Relaxed structures from a DFT study of a free-standing (0001) film of 6 cation layers cut from layered hexagonal (P63/mmc) ZnO; indexed on a 3.4 × 3.4 × 4.4 Å cell, bare

They can include metastable forms, forms that only their symmetry keeps from distorting, and reference structures, such as a clean host or a free molecule. Many lattices were held, and may come from another functional. Learned potentials proposed many of the starting structures, and made any amorphous part.

A film (6 O and 6 Zn atoms), relaxed in r2SCAN+rVV10:
12
Lattice="3.4178 0 0 1.7089 2.9599 0 0 0 25.1" pbc="T T F"
Zn 1.713 0.998 7.033
O 3.421 1.984 6.98
O 1.712 0.997 9.222
Zn 3.421 1.984 9.208
Zn 1.713 0.994 11.44
O 3.421 1.98 11.437
O 1.712 0.99 13.662
Zn 3.421 1.977 13.66
Zn 1.712 0.985 15.892
O 3.42 1.972 15.878
O 1.711 0.982 18.12
Zn 3.42 1.969 18.067
